Relaxed surfaces of SbOF3 (Cmc21)

Miller indices refer to the conventional cell with roughly a = 9.1 Å, b = 5.3 Å, c = 5.3 Å. A slab's termination, or an adsorbate's site, needn't be the most stable one. Unless it was free, the lattice is the bulk crystal's, which may come from another functional.

A (100) slab (18 F, 6 O and 6 Sb atoms), relaxed in r2SCAN+rVV10 with the first 10 atoms held:
30
Lattice="5.3758 0 0 0 5.4306 0 0 0 27.0383" pbc="T T F"
F 4.22 0.082 11.7
F 1.156 2.797 11.7
Sb 3.889 0.019 13.519
O 2.315 1.043 13.519
F 5.094 1.674 13.519
Sb 1.487 2.734 13.519
O 3.061 3.759 13.519
F 0.281 4.389 13.519
F 4.22 0.082 15.338
F 1.156 2.797 15.338
F 1.637 0.119 7.315
F 3.739 2.834 7.315
O 4.981 1.023 9.017
O 0.395 3.738 9.017
Sb 1.206 0.018 9.116
Sb 4.17 2.734 9.116
F 2.391 1.693 9.219
F 2.984 4.409 9.219
F 1.443 0.064 10.961
F 3.933 2.779 10.961
F 1.443 0.064 16.077
F 3.933 2.779 16.077
F 2.391 1.693 17.819
F 2.984 4.409 17.819
Sb 1.206 0.018 17.922
Sb 4.17 2.734 17.922
O 4.981 1.023 18.022
O 0.395 3.738 18.022
F 1.637 0.119 19.723
F 3.739 2.834 19.723

A (100) slab (30 F, 10 O and 10 Sb atoms), relaxed in r2SCAN+rVV10 with the first 14 atoms held:
50
Lattice="5.3758 0 0 0 5.4306 0 0 0 36.1592" pbc="T T F"
F 4.22 0.082 15.338
F 1.156 2.797 15.338
F 1.532 0.082 16.261
F 3.844 2.797 16.261
Sb 1.201 0.019 18.08
O 5.002 1.043 18.08
F 2.407 1.674 18.08
Sb 4.175 2.734 18.08
O 0.373 3.759 18.08
F 2.969 4.389 18.08
F 1.532 0.082 19.898
F 3.844 2.797 19.898
F 4.22 0.082 20.821
F 1.156 2.797 20.821
F 1.699 0.12 7.337
F 3.677 2.835 7.337
O 4.986 1.016 8.972
O 0.389 3.731 8.972
Sb 1.206 0.006 9.12
Sb 4.17 2.721 9.12
F 2.4 1.671 9.281
F 2.975 4.386 9.281
F 1.374 0.041 10.974
F 4.002 2.757 10.974
F 4.142 0.063 11.672
F 1.234 2.778 11.672
Sb 3.885 0.001 13.513
F 5.09 1.667 13.477
Sb 1.491 2.716 13.513
F 0.286 4.382 13.477
O 2.287 1.002 13.55
O 3.089 3.717 13.55
Sb 3.885 0.001 22.646
O 2.287 1.002 22.609
Sb 1.491 2.716 22.646
O 3.089 3.717 22.609
F 5.09 1.667 22.682
F 0.286 4.382 22.682
F 4.142 0.063 24.488
F 1.234 2.778 24.488
F 1.374 0.041 25.186
F 4.002 2.757 25.186
F 2.4 1.671 26.878
F 2.975 4.386 26.878
Sb 1.206 0.006 27.039
Sb 4.17 2.721 27.039
O 4.986 1.016 27.187
O 0.389 3.731 27.187
F 1.699 0.12 28.822
F 3.677 2.835 28.822
